Relaxed crystal structures

GaHf4S8 (R-3m), relaxed in r2SCAN:
{"group": "R-3m", "cell": {"a": 7.23, "c": 21.034}, "sites": [["Ga", "3a", 0, 0, 0], ["Hf", "3b", 0, 0, 0.5], ["Hf", "9d", 0.5, 0, 0.5], ["S", "6c", 0, 0, 0.2355], ["S", "18h", 0.1667, 0.8333, 0.5704]]}

ThTa4S8 (P63/mmc), relaxed in r2SCAN:
{"group": "P6_3/mmc", "cell": {"a": 6.666, "c": 14.18}, "sites": [["Th", "2a", 0, 0, 0], ["Ta", "2b", 0, 0, 0.25], ["Ta", "6h", 0.4947, -0.0106, 0.25], ["S", "4f", "1/3", "2/3", 0.1364], ["S", "12k", 0.8308, 0.6616, 0.1399]]}

CdMo4S8 (P63/mmc), relaxed in r2SCAN:
{"group": "P6_3/mmc", "cell": {"a": 6.373, "c": 17.897}, "sites": [["Cd", "2a", 0, 0, 0], ["Mo", "2b", 0, 0, 0.25], ["Mo", "6h", 0.4998, -0.0004, 0.25], ["S", "4f", "1/3", "2/3", 0.1631], ["S", "12k", 0.8332, 0.6664, 0.1632]]}

NiMo4S8 (P63mc), relaxed in r2SCAN:
{"group": "P6_3mc", "cell": {"a": 6.406, "c": 12.707}, "sites": [["Ni", "2b", "1/3", "2/3", 0.457], ["Mo", "2b", "1/3", "2/3", 0.2515], ["Mo", "6c", 0.8329, 0.1671, 0.2494], ["S", "2b", "1/3", "2/3", 0.6262], ["S", "2b", "1/3", "2/3", 0.8705], ["S", "6c", 0.1623, 0.8377, 0.3756], ["S", "6c", 0.1679, 0.8321, 0.1292]]}

NiW4S8 (P63mc), relaxed in r2SCAN:
{"group": "P6_3mc", "cell": {"a": 6.393, "c": 12.726}, "sites": [["Ni", "2b", "1/3", "2/3", 0.458], ["W", "2b", "1/3", "2/3", 0.2522], ["W", "6c", 0.833, 0.167, 0.2505], ["S", "2b", "1/3", "2/3", 0.6271], ["S", "2b", "1/3", "2/3", 0.8721], ["S", "6c", 0.162, 0.838, 0.3765], ["S", "6c", 0.1677, 0.8323, 0.1295]]}

NiW4S8 (P63mc), relaxed in r2SCANh:
{"group": "P6_3mc", "cell": {"a": 6.371, "c": 12.713}, "sites": [["Ni", "2b", "1/3", "2/3", 0.458], ["W", "2b", "1/3", "2/3", 0.2527], ["W", "6c", 0.8328, 0.1672, 0.2506], ["S", "2b", "1/3", "2/3", 0.6274], ["S", "2b", "1/3", "2/3", 0.8723], ["S", "6c", 0.1619, 0.8381, 0.3763], ["S", "6c", 0.1678, 0.8322, 0.1299]]}

PdW4S8 (P63mc), relaxed in r2SCAN:
{"group": "P6_3mc", "cell": {"a": 6.407, "c": 13.721}, "sites": [["Pd", "2b", "1/3", "2/3", 0.465], ["W", "2b", "1/3", "2/3", 0.2504], ["W", "6c", 0.8334, 0.1666, 0.2463], ["S", "2b", "1/3", "2/3", 0.6327], ["S", "2b", "1/3", "2/3", 0.8589], ["S", "6c", 0.1598, 0.8402, 0.3623], ["S", "6c", 0.1686, 0.8314, 0.1348]]}

HgW4S8 (R-3m), relaxed in r2SCAN:
{"group": "R-3m", "cell": {"a": 3.185, "c": 87.735}, "sites": [["Hg", "3a", 0, 0, 0], ["W", "6c", 0, 0, 0.055], ["W", "6c", 0, 0, 0.2039], ["S", "6c", 0, 0, 0.2961], ["S", "6c", 0, 0, 0.2606], ["S", "6c", 0, 0, 0.1117], ["S", "6c", 0, 0, 0.1472]]}

HgW4S8 (Amm2), relaxed in r2SCAN:
{"group": "Amm2", "cell": {"a": 3.182, "b": 19.027, "c": 11.019}, "sites": [["Hg", "2a", 0, 0, 0], ["W", "4d", 0, 0.25, -0.008], ["W", "4e", 0.5, 0.25, 0.2419], ["S", "4d", 0, 0.168, 0.1587], ["S", "4d", 0, 0.332, 0.1586], ["S", "4e", 0.5, 0.1681, 0.4087], ["S", "4e", 0.5, 0.332, 0.4085]]}

HgMo4S8 (Cmc21), relaxed in r2SCAN:
{"group": "Cmc2_1", "cell": {"a": 18.788, "b": 12.737, "c": 5.514}, "sites": [["Hg", "4a", 0, 0.0623, 0.015], ["Mo", "8b", 0.2498, 0.0626, 0.033], ["Mo", "8b", 0.25, 0.3125, 0.0332], ["S", "8b", 0.1672, 0.0627, 0.3665], ["S", "8b", 0.3325, 0.0624, 0.3663], ["S", "8b", 0.1674, 0.3127, 0.3665], ["S", "8b", 0.3327, 0.3123, 0.3664]]}

NiW4S8 (P-3m1), relaxed in r2SCAN:
{"group": "P-3m1", "cell": {"a": 6.394, "c": 12.874}, "sites": [["Ni", "2d", "1/3", "2/3", 0.4578], ["W", "2d", "1/3", "2/3", 0.2542], ["W", "6i", 0.8329, 0.1671, 0.2532], ["S", "2d", "1/3", "2/3", 0.6247], ["S", "2d", "1/3", "2/3", 0.8669], ["S", "6i", 0.1621, 0.8379, 0.377], ["S", "6i", 0.1676, 0.8324, 0.133]]}

NiW4S8 (P21/m), relaxed in r2SCAN:
{"group": "P2_1/m", "cell": {"a": 11.07, "b": 3.202, "c": 13.135, "beta": 88.97}, "sites": [["Ni", "2e", 0.9425, 0.25, 0.4511], ["W", "2e", 0.9517, 0.25, 0.2508], ["W", "2e", 0.4532, 0.25, 0.2462], ["W", "2e", 0.2047, 0.75, 0.2487], ["W", "2e", 0.7017, 0.75, 0.248], ["S", "2e", 0.0405, 0.75, 0.3742], ["S", "2e", 0.532, 0.75, 0.3651], ["S", "2e", 0.2866, 0.25, 0.3661], ["S", "2e", 0.7753, 0.25, 0.3703], ["S", "2e", 0.0371, 0.75, 0.1336], ["S", "2e", 0.5393, 0.75, 0.1278], ["S", "2e", 0.288, 0.25, 0.1288], ["S", "2e", 0.7902, 0.25, 0.1312]]}

NiW4S8 (R3m), relaxed in r2SCAN:
{"group": "R3m", "cell": {"a": 6.397, "c": 19.11}, "sites": [["Ni", "3a", 0, 0, 0.1372], ["W", "3a", 0, 0, 0.0002], ["W", "9b", 0.4996, 0.5004, 0.999], ["S", "3a", 0, 0, 0.2502], ["S", "3a", 0, 0, 0.4133], ["S", "9b", 0.8288, 0.1712, 0.0829], ["S", "9b", 0.8344, 0.1656, 0.9186]]}
